Relaxed surfaces of Li4RuH5 (I4/m)

Miller indices refer to the conventional cell with roughly a = 6.3 Å, c = 3.9 Å. A slab's termination, or an adsorbate's site, needn't be the most stable one. Unless it was free, the lattice is the bulk crystal's, which may come from another functional.

A (110) slab (15 H, 12 Li and 3 Ru atoms), relaxed in PBEsol:
30
Lattice="3.8656 0 0 1.9328 4.4955 0 0 0 26.9907" pbc="T T F"
Li 3.866 0.885 7.38
H 1.933 0.903 7.482
H 3.866 3.01 8.071
Li 1.933 2.706 8.287
Ru 1.933 0.005 8.972
H 1.933 4.494 9.005
Li 3.866 1.806 9.807
H 1.933 1.473 9.888
H 3.866 3.615 10.461
Li 1.933 3.757 10.798
Li 1.933 0.759 11.707
H 3.866 0.907 12.012
H 1.933 3.016 12.588
Li 3.866 2.703 12.748
Ru 0 0 13.495
H 1.933 0 13.495
Li 1.933 1.793 14.243
H 3.866 1.48 14.403
H 1.933 3.589 14.979
Li 3.866 3.736 15.284
Li 3.866 0.739 16.193
H 1.933 0.881 16.53
H 3.866 3.022 17.103
Li 1.933 2.69 17.183
H 3.866 0.002 17.986
Ru 3.866 4.491 18.019
Li 3.866 1.789 18.704
H 1.933 1.486 18.919
H 3.866 3.592 19.509
Li 1.933 3.611 19.611

A (101) slab (40 H, 32 Li and 8 Ru atoms), relaxed in PBEsol:
80
Lattice="6.3576 0 0 0 7.4406 0 0 0 27.6318" pbc="T T F"
H 0.07 6.559 7.41
Li 4.93 1.947 7.623
Li 1.769 5.611 7.634
H 0.319 1.382 7.977
Li 2.151 1.468 7.979
H 3.513 5.083 7.987
Li 5.348 5.068 8.004
H 4.733 0.27 8.611
H 1.543 3.962 8.608
Ru 0.034 7.412 8.884
H 4.905 3.375 9.038
Ru 3.205 3.721 8.971
H 1.737 7.122 9.024
Li 3.839 6.304 9.523
Li 0.648 2.601 9.55
H 2.767 2.233 9.739
H 5.96 5.971 9.731
Li 4.534 1.615 10.11
Li 1.363 5.327 10.119
H 6.355 0.974 10.463
H 3.178 4.709 10.538
Li 1.811 0.395 10.855
Li 4.975 4.089 10.884
H 0.391 3.44 11.31
H 3.582 7.163 11.29
Li 2.428 3.164 11.438
Li 5.611 6.892 11.426
H 4.676 2.33 11.967
H 1.497 6.062 11.955
Ru 6.352 1.987 12.163
Ru 3.175 5.717 12.153
H 1.685 1.649 12.38
H 4.862 5.377 12.377
Li 3.911 0.813 12.896
Li 0.734 4.529 12.891
H 5.955 0.546 13.039
H 2.774 4.286 13.038
Li 4.57 3.631 13.432
Li 1.399 7.363 13.424
H 3.18 6.716 13.779
H 6.356 3.03 13.853
Li 1.78 2.382 14.208
Li 4.967 6.114 14.2
H 3.582 1.758 14.593
H 0.405 5.459 14.594
Li 5.625 1.491 14.736
Li 2.445 5.217 14.741
H 1.493 0.655 15.252
H 4.674 4.368 15.255
Ru 3.184 0.317 15.469
Ru 0.004 4.028 15.479
H 1.682 3.683 15.677
H 4.861 7.415 15.664
Li 3.926 2.853 16.205
Li 0.751 6.581 16.193
H 5.954 2.583 16.342
H 2.788 6.305 16.322
Li 4.561 5.656 16.747
Li 1.368 1.909 16.777
H 0 5.036 17.094
H 3.181 1.331 17.169
Li 5.002 0.689 17.522
Li 1.816 4.418 17.513
H 0.412 0.071 17.893
H 3.576 3.774 17.901
Li 5.697 3.441 18.109
Li 2.531 7.144 18.081
H 1.442 2.624 18.607
H 4.631 6.37 18.594
Ru 3.145 2.333 18.748
Ru 6.331 6.024 18.661
H 4.804 2.035 19.021
H 1.636 5.784 19.024
Li 4.189 4.677 19.628
H 6.023 4.662 19.645
Li 1.027 0.837 19.653
H 2.86 0.923 19.655
Li 4.607 0.358 20.009
Li 1.41 4.135 19.998
H 3.109 3.186 20.222

A (001) slab (30 H, 24 Li and 6 Ru atoms), relaxed in PBEsol:
60
Lattice="6.3576 0 0 0 6.3576 0 0 0 24.084" pbc="T T F"
Li 4.49 0.819 7.187
H 2.725 1.507 7.212
Li 0.819 1.868 7.187
H 4.85 2.725 7.212
H 1.507 3.632 7.212
Li 5.539 4.49 7.187
H 3.632 4.85 7.212
Li 1.868 5.539 7.187
H 0 0 7.344
Ru 3.179 3.179 7.373
Ru 0 0 9.104
H 4.678 0.402 9.131
Li 2.433 1.381 9.14
H 0.402 1.68 9.131
Li 4.977 2.433 9.14
Li 1.381 3.925 9.14
H 5.955 4.678 9.131
Li 3.925 4.977 9.14
H 1.68 5.955 9.131
H 3.179 3.179 9.161
H 0 0 10.966
Li 4.557 0.732 11.069
H 2.769 1.493 11.078
Li 0.732 1.8 11.069
H 4.865 2.769 11.078
Ru 3.179 3.179 11.077
H 1.493 3.589 11.078
Li 5.625 4.557 11.069
H 3.589 4.865 11.078
Li 1.8 5.625 11.069
Ru 0 0 13.007
H 4.672 0.41 13.006
Li 2.446 1.379 13.015
H 0.41 1.686 13.006
Li 4.979 2.446 13.015
Li 1.379 3.911 13.015
H 5.948 4.672 13.006
Li 3.911 4.979 13.015
H 1.686 5.948 13.006
H 3.179 3.179 13.118
H 0 0 14.923
Li 4.56 0.746 14.944
Li 0.746 1.798 14.944
Li 5.612 4.56 14.944
Li 1.798 5.612 14.944
H 2.777 1.499 14.952
H 4.858 2.777 14.952
Ru 3.179 3.179 14.98
H 1.499 3.581 14.952
H 3.581 4.858 14.952
Ru 0 0 16.711
H 3.179 3.179 16.74
H 4.686 0.453 16.872
Li 2.36 1.311 16.897
H 0.453 1.672 16.872
Li 5.047 2.36 16.897
Li 1.311 3.997 16.897
H 5.904 4.686 16.872
Li 3.997 5.047 16.897
H 1.672 5.904 16.872

A (112) slab (30 H, 24 Li and 6 Ru atoms), relaxed in PBEsol:
60
Lattice="4.8934 0 0 0 8.991 0 0 0 25.4356" pbc="T T F"
Li 2.363 0.346 7.203
H 3.563 8.022 7.783
H 3.935 1.326 7.869
Li 4.349 6.39 8
Li 0.299 2.627 8.374
H 4.858 4.559 8.448
Ru 4.828 8.969 8.43
H 0.86 7.514 8.664
H 1.316 0.96 8.828
Li 1.717 5.155 9.029
H 2.833 3.617 9.421
Li 2.459 8.168 9.384
Li 3.257 1.746 9.653
H 3.319 5.996 9.699
Ru 4.154 4.518 10.037
H 4.11 0.01 10.113
H 0.056 3.031 10.362
Li 4.851 7.208 10.383
Li 0.85 0.78 10.747
H 0.618 5.399 10.658
Li 1.736 3.7 11.11
H 1.994 8.082 11.282
H 2.502 1.489 11.483
Li 2.697 6.288 11.544
Ru 3.346 0.009 11.838
H 3.402 4.486 11.753
Li 4.046 2.683 12.075
H 4.183 7.531 12.202
H 4.706 0.918 12.418
Li 0.141 5.209 12.539
Li 0.935 8.277 12.897
H 1.264 3.578 13.017
H 1.786 5.955 13.234
Li 1.924 1.812 13.36
Ru 2.624 4.487 13.598
H 2.567 0.01 13.683
Li 3.272 7.198 13.891
H 3.467 3.006 13.953
H 3.976 5.404 14.154
Li 4.233 0.796 14.325
Li 0.227 3.716 14.689
H 0.458 8.087 14.777
H 1.021 1.465 15.074
Li 1.119 6.278 15.053
H 1.86 4.486 15.322
Ru 1.815 8.969 15.398
H 2.651 7.491 15.737
Li 2.712 2.75 15.782
H 3.137 0.879 16.015
Li 3.511 5.319 16.051
Li 4.253 8.332 16.407
H 4.653 3.535 16.608
H 0.216 5.973 16.772
Ru 1.141 4.518 17.006
H 1.111 8.928 16.988
Li 0.777 1.868 17.062
Li 1.62 7.097 17.435
H 2.035 3.17 17.567
H 2.407 5.465 17.652
Li 3.607 4.149 18.233
